Relaxed structures from a DFT study of the Σ11 (113)[1-10] symmetric tilt grain boundary in fcc Cu

They can include metastable forms and reference structures, such as a clean host or a free molecule. Learned potentials proposed many of the starting structures, and made any amorphous part.

One form of the boundary (Cu22), relaxed in r2SCAN:
{"group": "Cmcm", "cell": {"a": 2.528, "b": 8.386, "c": 24.006}, "sites": [["Cu", "4c", 0, 0.0022, 0.25], ["Cu", "8f", 0, 0.0902, 0.0678], ["Cu", "8f", 0, 0.1819, 0.6114], ["Cu", "8f", 0, 0.2734, 0.2002], ["Cu", "8f", 0, 0.3637, 0.022], ["Cu", "8f", 0, 0.4552, 0.6582]]}

One form of the boundary (Cu22), relaxed in r2SCAN:
{"group": "Cmcm", "cell": {"a": 2.528, "b": 8.386, "c": 24.006}, "sites": [["Cu", "4c", 0, 0.0023, 0.75], ["Cu", "8f", 0, 0.0903, 0.5678], ["Cu", "8f", 0, 0.1819, 0.1114], ["Cu", "8f", 0, 0.2734, 0.7002], ["Cu", "8f", 0, 0.3637, 0.522], ["Cu", "8f", 0, 0.4551, 0.1582]]}

The boundary's supercell (Cu176), relaxed in r2SCAN:
176
Lattice="5.0567 -8.3857 0 5.0567 8.3857 0 0 0 24.0057" pbc="T T T"
Cu 4.425 -5.148 -0.001
Cu 6.954 -5.148 -0.002
Cu 0.633 -0.955 -0.002
Cu 3.161 -0.955 -0.001
Cu 5.69 -0.955 -0.002
Cu 8.218 -0.955 -0.002
Cu 4.425 3.238 -0.002
Cu 6.954 3.238 -0.001
Cu 5.69 -7.05 1.098
Cu 1.897 -2.857 1.098
Cu 4.425 -2.857 1.098
Cu 6.953 -2.857 1.098
Cu 3.161 1.336 1.097
Cu 5.69 1.335 1.098
Cu 8.218 1.336 1.098
Cu 4.425 5.528 1.098
Cu 3.161 -4.77 2.145
Cu 5.69 -4.77 2.145
Cu 1.897 -0.576 2.144
Cu 4.426 -0.576 2.145
Cu 6.954 -0.577 2.144
Cu 9.483 -0.576 2.144
Cu 3.161 3.615 2.145
Cu 5.689 3.616 2.145
Cu 4.426 -6.671 3.267
Cu 3.161 -2.478 3.268
Cu 5.689 -2.479 3.267
Cu 8.218 -2.479 3.267
Cu 1.897 1.715 3.267
Cu 4.425 1.715 3.268
Cu 6.954 1.715 3.267
Cu 5.689 5.907 3.267
Cu 4.426 -4.397 4.276
Cu 6.954 -4.397 4.276
Cu 0.633 -0.203 4.276
Cu 3.161 -0.203 4.278
Cu 5.691 -0.204 4.276
Cu 8.218 -0.204 4.276
Cu 4.426 3.988 4.276
Cu 6.954 3.989 4.276
Cu 5.689 -6.317 5.47
Cu 1.897 -2.124 5.472
Cu 4.425 -2.124 5.472
Cu 6.953 -2.125 5.471
Cu 3.161 2.069 5.471
Cu 5.689 2.068 5.47
Cu 8.217 2.068 5.47
Cu 4.425 6.261 5.471
Cu 4.423 -4.396 6.665
Cu 6.952 -4.397 6.665
Cu 0.632 -0.205 6.666
Cu 3.16 -0.204 6.667
Cu 5.688 -0.204 6.665
Cu 8.217 -0.204 6.665
Cu 4.424 3.989 6.665
Cu 6.953 3.989 6.665
Cu 4.424 -6.672 7.673
Cu 3.159 -2.479 7.675
Cu 5.688 -2.479 7.674
Cu 8.217 -2.479 7.674
Cu 1.896 1.714 7.675
Cu 4.425 1.714 7.674
Cu 6.953 1.714 7.673
Cu 5.688 5.907 7.674
Cu 3.159 -4.77 8.797
Cu 5.688 -4.77 8.797
Cu 1.895 -0.578 8.797
Cu 4.424 -0.577 8.797
Cu 6.953 -0.577 8.796
Cu 9.481 -0.577 8.797
Cu 3.16 3.615 8.797
Cu 5.688 3.616 8.797
Cu 5.688 -7.051 9.843
Cu 1.895 -2.858 9.844
Cu 4.423 -2.858 9.844
Cu 6.952 -2.858 9.844
Cu 3.16 1.335 9.843
Cu 5.688 1.335 9.843
Cu 8.217 1.335 9.843
Cu 4.424 5.528 9.843
Cu 4.424 -5.149 10.943
Cu 6.953 -5.149 10.942
Cu 0.631 -0.956 10.943
Cu 3.16 -0.956 10.943
Cu 5.688 -0.956 10.943
Cu 8.217 -0.956 10.943
Cu 4.424 3.237 10.943
Cu 6.952 3.237 10.943
Cu 3.16 -3.238 12.002
Cu 5.688 -3.238 12.001
Cu 1.895 0.955 12.001
Cu 4.424 0.955 12.001
Cu 6.953 0.955 12.001
Cu 9.48 0.955 12.001
Cu 3.16 5.148 12.001
Cu 5.688 5.148 12.002
Cu 5.688 -5.528 13.1
Cu 1.895 -1.336 13.101
Cu 4.424 -1.335 13.101
Cu 6.953 -1.336 13.1
Cu 3.16 2.857 13.1
Cu 5.688 2.857 13.101
Cu 8.216 2.857 13.101
Cu 4.424 7.05 13.101
Cu 4.424 -3.616 14.148
Cu 6.952 -3.615 14.148
Cu 0.631 0.576 14.147
Cu 3.159 0.577 14.147
Cu 5.688 0.576 14.147
Cu 8.217 0.576 14.147
Cu 4.424 4.77 14.147
Cu 6.952 4.77 14.148
Cu 4.424 -5.907 15.27
Cu 3.16 -1.715 15.27
Cu 5.688 -1.715 15.271
Cu 8.216 -1.715 15.27
Cu 1.896 2.479 15.27
Cu 4.424 2.479 15.27
Cu 6.952 2.478 15.27
Cu 5.688 6.671 15.27
Cu 3.16 -3.989 16.279
Cu 5.688 -3.988 16.279
Cu 1.895 0.204 16.279
Cu 4.423 0.204 16.279
Cu 6.952 0.203 16.28
Cu 9.481 0.203 16.279
Cu 3.159 4.397 16.279
Cu 5.688 4.397 16.279
Cu 5.689 -6.261 17.474
Cu 1.896 -2.068 17.473
Cu 4.424 -2.068 17.473
Cu 6.952 -2.069 17.473
Cu 3.16 2.125 17.474
Cu 5.689 2.124 17.475
Cu 8.217 2.124 17.475
Cu 4.424 6.317 17.473
Cu 3.161 -3.989 18.668
Cu 5.689 -3.989 18.668
Cu 1.897 0.204 18.667
Cu 4.426 0.204 18.668
Cu 6.954 0.204 18.67
Cu 9.481 0.205 18.669
Cu 3.161 4.397 18.668
Cu 5.69 4.396 18.668
Cu 4.425 -5.907 19.677
Cu 3.16 -1.714 19.676
Cu 5.689 -1.714 19.677
Cu 8.217 -1.714 19.677
Cu 1.897 2.479 19.676
Cu 4.425 2.479 19.677
Cu 6.954 2.479 19.678
Cu 5.689 6.672 19.676
Cu 4.425 -3.616 20.799
Cu 6.953 -3.615 20.8
Cu 0.633 0.577 20.799
Cu 3.161 0.577 20.799
Cu 5.69 0.577 20.8
Cu 8.218 0.578 20.8
Cu 4.425 4.77 20.8
Cu 6.954 4.77 20.8
Cu 5.689 -5.528 21.846
Cu 1.897 -1.335 21.846
Cu 4.425 -1.335 21.846
Cu 6.954 -1.335 21.846
Cu 3.161 2.858 21.847
Cu 5.69 2.858 21.847
Cu 8.219 2.858 21.847
Cu 4.425 7.051 21.846
Cu 3.161 -3.237 22.946
Cu 5.689 -3.237 22.945
Cu 1.897 0.956 22.946
Cu 4.426 0.956 22.946
Cu 6.954 0.956 22.946
Cu 9.483 0.956 22.946
Cu 3.161 5.149 22.945
Cu 5.689 5.149 22.946

The cleaved cell (Cu22), relaxed in r2SCAN:
22
Lattice="2.5284 0 0 1.2642 4.1928 0 0 0 37.0057" pbc="T T F"
Cu 1.893 3.999 7.206
Cu 1.893 1.713 8.132
Cu 3.158 3.596 9.257
Cu 0.629 1.33 10.323
Cu 1.893 3.244 11.407
Cu 1.893 0.966 12.483
Cu 3.158 2.872 13.572
Cu 0.629 0.59 14.632
Cu 1.893 2.493 15.747
Cu 1.893 0.218 16.767
Cu 3.158 2.139 17.96
Cu 1.893 0.216 19.157
Cu 1.893 2.489 20.168
Cu 0.629 0.584 21.297
Cu 3.158 2.866 22.343
Cu 1.893 0.963 23.445
Cu 1.893 3.244 24.51
Cu 0.629 1.333 25.603
Cu 3.158 3.61 26.677
Cu 1.893 1.685 27.749
Cu 1.893 3.996 28.871
Cu 3.158 2.091 29.8
